Relaxed structures from a DFT study of the rock-salt TaC(001) / hcp Ru(0001) junction

They can include metastable forms and reference structures, such as a clean host or a free molecule. Learned potentials proposed many of the starting structures, and made any amorphous part.

The stack (15 C, 25 Ru and 15 Ta atoms), relaxed in r2SCAN under constraints:
55
Lattice="4.5729 0 0 -2.2864 6.7267 0 0 0 33" pbc="T T F"
C 0 0 6.5
Ta 2.286 0 6.5
Ta 0 2.242 6.5
C 2.286 2.242 6.5
C 0 4.484 6.5
Ta 2.286 4.484 6.5
Ta 0 0 8.719
C 2.286 0 8.719
C 0 2.242 8.719
Ta 2.286 2.242 8.719
Ta 0 4.484 8.719
C 2.286 4.484 8.719
Ta 2.283 0.003 10.912
Ta -0.004 2.239 10.912
C -0.004 4.484 10.939
Ta 2.28 4.485 10.907
C 2.282 2.244 10.953
C 2.281 6.725 10.953
C 2.282 0.004 13.141
C -0.005 2.239 13.141
Ta 0.004 4.484 13.145
C 2.281 4.484 13.114
Ta 4.566 0.019 13.172
Ta 2.279 2.223 13.172
Ta -0.053 2.283 15.315
C 0.055 4.485 15.333
Ta 2.282 4.485 15.278
Ta -0.053 6.687 15.315
C 2.287 2.273 15.455
C 2.286 6.696 15.456
Ru 0.504 4.484 17.374
Ru 2.825 3.048 17.507
Ru -1.748 5.92 17.508
Ru 2.894 0.472 17.761
Ru 0.608 1.768 17.759
Ru -0.166 3.164 19.714
Ru 2.121 4.483 19.703
Ru -0.166 5.802 19.715
Ru -0.143 0.431 19.811
Ru 2.143 1.81 19.811
Ru 2.883 0.438 21.908
Ru 0.597 1.803 21.907
Ru 2.891 3.154 21.897
Ru 0.604 4.483 21.897
Ru -1.682 5.813 21.897
Ru -0.147 0.446 24.04
Ru 2.139 1.792 24.04
Ru -0.147 3.137 24.04
Ru 2.139 4.482 24.04
Ru -0.147 5.828 24.04
Ru 2.894 0.446 26.188
Ru 0.608 1.792 26.188
Ru 2.894 3.137 26.188
Ru 0.608 4.482 26.188
Ru -1.679 5.828 26.188

The stack (15 C, 25 Ru and 15 Ta atoms), relaxed in r2SCAN under constraints:
55
Lattice="4.5729 0 0 -2.2864 6.7267 0 0 0 33" pbc="T T F"
C 0 0 6.5
Ta 2.286 0 6.5
Ta 0 2.242 6.5
C 2.286 2.242 6.5
C 0 4.484 6.5
Ta 2.286 4.484 6.5
Ta 0 0 8.719
C 2.286 0 8.719
C 0 2.242 8.719
Ta 2.286 2.242 8.719
Ta 0 4.484 8.719
C 2.286 4.484 8.719
Ta 2.281 0.005 10.912
Ta -0.002 2.242 10.911
C -0.005 4.486 10.944
Ta 2.28 4.479 10.912
C 2.282 6.725 10.943
C 2.283 2.242 10.959
C 2.276 0.001 13.121
C -0.006 2.243 13.147
C 2.276 4.484 13.121
Ta -0.003 0.017 13.155
Ta 2.267 2.243 13.18
Ta -0.003 4.467 13.155
Ta -0.102 2.242 15.336
Ta 2.27 4.509 15.285
Ta -0.016 6.705 15.285
C 0.038 4.505 15.356
C -2.248 6.708 15.355
C 2.236 2.242 15.61
Ru 0.496 4.888 17.404
Ru -1.792 6.333 17.402
Ru 2.839 0.983 17.647
Ru 2.84 3.513 17.649
Ru 0.599 2.247 17.785
Ru -0.182 0.868 19.743
Ru -0.182 3.626 19.743
Ru 2.094 4.951 19.689
Ru -0.192 6.27 19.689
Ru 2.122 2.247 19.841
Ru 2.863 0.883 21.899
Ru 0.569 2.247 21.899
Ru 2.863 3.611 21.898
Ru 0.58 4.949 21.886
Ru -1.707 6.272 21.886
Ru -0.172 0.9 24.033
Ru 2.114 2.246 24.033
Ru -0.172 3.591 24.033
Ru 2.114 4.937 24.033
Ru -0.172 6.282 24.033
Ru 2.869 0.9 26.18
Ru 0.583 2.246 26.18
Ru 2.869 3.591 26.18
Ru 0.583 4.937 26.18
Ru -1.704 6.282 26.18

The stack (15 C, 25 Ru and 15 Ta atoms), relaxed in r2SCAN under constraints:
55
Lattice="4.5729 0 0 -2.2864 6.7267 0 0 0 33" pbc="T T F"
C 0 0 6.5
Ta 2.286 0 6.5
Ta 0 2.242 6.5
C 2.286 2.242 6.5
C 0 4.484 6.5
Ta 2.286 4.484 6.5
Ta 0 0 8.719
C 2.286 0 8.719
C 0 2.242 8.719
Ta 2.286 2.242 8.719
Ta 0 4.484 8.719
C 2.286 4.484 8.719
C 4.57 0 10.94
Ta -0.002 2.247 10.913
C 2.284 2.24 10.949
Ta 2.284 4.482 10.912
Ta -0.003 6.725 10.908
C -0.001 4.486 10.953
C -0.007 2.245 13.137
C 2.284 4.481 13.145
C -0.007 6.725 13.115
Ta 2.28 2.258 13.164
Ta -0.014 4.471 13.167
Ta -2.279 6.721 13.154
C 0.056 0.005 15.336
Ta 2.299 0 15.274
Ta -0.038 2.222 15.302
Ta 2.213 4.506 15.322
C 2.299 2.217 15.427
C -0.029 4.506 15.509
Ru 0.536 0.131 17.343
Ru 2.817 1.541 17.483
Ru 0.541 5.465 17.593
Ru 0.613 2.85 17.748
Ru 2.916 4.173 17.782
Ru 3.636 0.144 19.709
Ru 1.362 1.47 19.737
Ru -0.91 2.805 19.806
Ru 1.381 4.194 19.816
Ru -0.918 5.551 19.774
Ru 0.603 0.148 21.897
Ru 2.895 1.475 21.91
Ru 0.619 2.827 21.923
Ru 2.907 4.179 21.922
Ru 0.613 5.536 21.918
Ru 3.655 0.144 24.055
Ru 1.368 1.489 24.055
Ru -0.918 2.834 24.055
Ru 1.368 4.18 24.055
Ru -0.918 5.525 24.055
Ru 0.614 0.144 26.203
Ru 2.9 1.489 26.203
Ru 0.614 2.834 26.203
Ru 2.9 4.18 26.203
Ru 0.614 5.525 26.203

The stack (15 C, 24 Ru and 15 Ta atoms), relaxed in r2SCAN under constraints:
54
Lattice="4.5729 0 0 -2.2864 6.7267 0 0 0 33" pbc="T T F"
C 0 0 6.5
Ta 2.286 0 6.5
Ta 0 2.242 6.5
C 2.286 2.242 6.5
C 0 4.484 6.5
Ta 2.286 4.484 6.5
Ta 0 0 8.719
C 2.286 0 8.719
C 0 2.242 8.719
Ta 2.286 2.242 8.719
Ta 0 4.484 8.719
C 2.286 4.484 8.719
Ta 2.283 0 10.905
Ta -0.005 2.23 10.91
C 2.282 2.243 10.936
C -0.004 4.483 10.936
Ta 2.282 4.497 10.91
C 4.57 0 10.963
C -0.002 2.239 13.108
Ta 2.284 2.213 13.142
Ta -0.002 4.514 13.142
C 2.285 4.488 13.108
Ta 0.008 0 13.198
C 2.279 0 13.216
C 2.314 2.246 15.3
Ta -0.025 2.28 15.254
Ta 2.261 4.448 15.254
C 0.028 4.481 15.3
Ta 2.267 0.001 15.453
C 0.005 0 15.553
Ru 2.519 2.512 17.324
Ru 0.233 4.218 17.324
Ru 0.266 1.18 17.532
Ru 2.553 5.55 17.531
Ru -0.513 2.708 19.489
Ru 1.774 4.02 19.489
Ru 1.809 1.323 19.609
Ru -0.478 5.404 19.609
Ru 4.021 0 19.671
Ru 2.524 0.001 21.731
Ru 0.244 1.363 21.725
Ru 2.534 2.699 21.709
Ru 0.247 4.029 21.71
Ru 2.531 5.365 21.725
Ru 1.781 1.345 23.858
Ru -0.506 2.69 23.858
Ru 1.781 4.035 23.858
Ru -0.506 5.381 23.858
Ru 1.781 6.726 23.858
Ru 0.249 1.345 26.006
Ru 2.535 2.69 26.006
Ru 0.249 4.035 26.006
Ru 2.535 5.381 26.006
Ru 0.249 6.726 26.006

The stack (15 C, 25 Ru and 15 Ta atoms), relaxed in r2SCAN under constraints:
55
Lattice="4.5729 0 0 -2.2864 6.7267 0 0 0 33" pbc="T T F"
C 0 0 6.5
Ta 2.286 0 6.5
Ta 0 2.242 6.5
C 2.286 2.242 6.5
C 0 4.484 6.5
Ta 2.286 4.484 6.5
Ta 0 0 8.719
C 2.286 0 8.719
C 0 2.242 8.719
Ta 2.286 2.242 8.719
Ta 0 4.484 8.719
C 2.286 4.484 8.719
Ta 2.282 0.003 10.911
Ta -0.005 2.239 10.911
C -0.004 4.484 10.94
Ta 2.28 4.485 10.906
C 2.283 2.244 10.953
C 2.282 6.725 10.953
C 2.283 0.005 13.141
C -0.003 2.238 13.143
C 2.283 4.485 13.111
Ta -0.004 0.019 13.171
Ta 2.281 2.224 13.171
Ta 0.004 4.484 13.151
Ta -0.054 2.28 15.329
C 0.061 4.485 15.328
Ta 2.286 4.485 15.276
Ta -0.049 6.69 15.325
C 2.291 6.698 15.441
C 2.286 2.271 15.452
Ru 0.513 4.5 17.348
Ru 2.832 3.063 17.486
Ru -1.743 5.939 17.474
Ru 2.909 0.493 17.755
Ru 0.626 1.785 17.758
Ru -0.153 3.178 19.719
Ru 2.149 4.501 19.721
Ru -0.152 5.824 19.719
Ru -0.125 0.445 19.83
Ru 2.164 1.827 19.836
Ru -0.917 4.5 21.95
Ru 1.387 0.458 21.967
Ru 3.674 1.814 21.967
Ru 1.376 3.173 21.953
Ru 1.376 5.828 21.952
Ru -0.158 0.465 24.08
Ru 2.128 1.81 24.08
Ru -0.158 3.156 24.08
Ru 2.128 4.501 24.08
Ru -0.158 5.846 24.08
Ru 1.374 0.465 26.228
Ru 3.66 1.81 26.228
Ru 1.374 3.156 26.228
Ru -0.913 4.501 26.228
Ru 1.374 5.846 26.228

One of the parted halves (15 C and 15 Ta atoms), relaxed in r2SCAN with the first 12 atoms held:
30
Lattice="4.5729 0 0 -2.2864 6.7267 0 0 0 33" pbc="T T F"
C 0 0 6.5
Ta 2.286 0 6.5
Ta 0 2.242 6.5
C 2.286 2.242 6.5
C 0 4.484 6.5
Ta 2.286 4.484 6.5
Ta 0 0 8.719
C 2.286 0 8.719
C 0 2.242 8.719
Ta 2.286 2.242 8.719
Ta 0 4.484 8.719
C 2.286 4.484 8.719
C 0.001 0.001 10.932
C 2.287 2.242 10.932
C 0 4.485 10.933
Ta 2.287 0 10.961
Ta 0.001 2.242 10.961
Ta 2.287 4.485 10.961
Ta 2.287 2.245 13.147
Ta 0.001 4.484 13.147
Ta -2.285 6.724 13.147
C 2.288 0.002 13.169
C 0.002 2.241 13.168
C 2.287 4.485 13.167
Ta 2.287 0.001 15.247
Ta 0.001 2.242 15.247
Ta 2.288 4.485 15.247
C 0.001 0.001 15.435
C 2.288 2.242 15.435
C 0.001 4.485 15.436

One of the parted halves (25 Ru atoms), relaxed in r2SCAN with the first 10 atoms held:
25
Lattice="4.5729 0 0 -2.2864 6.7267 0 0 0 33" pbc="T T F"
Ru -0.172 0.9 24.033
Ru 2.114 2.246 24.033
Ru -0.172 3.591 24.033
Ru 2.114 4.937 24.033
Ru -0.172 6.282 24.033
Ru 2.869 0.9 26.18
Ru 0.583 2.246 26.18
Ru 2.869 3.591 26.18
Ru 0.583 4.937 26.18
Ru -1.704 6.282 26.18
Ru 2.863 0.902 17.65
Ru 0.577 2.248 17.651
Ru 2.863 3.593 17.651
Ru 0.577 4.938 17.65
Ru -1.71 6.283 17.65
Ru -0.174 0.9 19.723
Ru 2.113 2.246 19.723
Ru -0.174 3.591 19.724
Ru 2.113 4.936 19.723
Ru -0.174 6.282 19.723
Ru 2.868 0.902 21.886
Ru 0.582 2.248 21.886
Ru 2.868 3.593 21.886
Ru 0.582 4.938 21.886
Ru -1.705 6.284 21.886
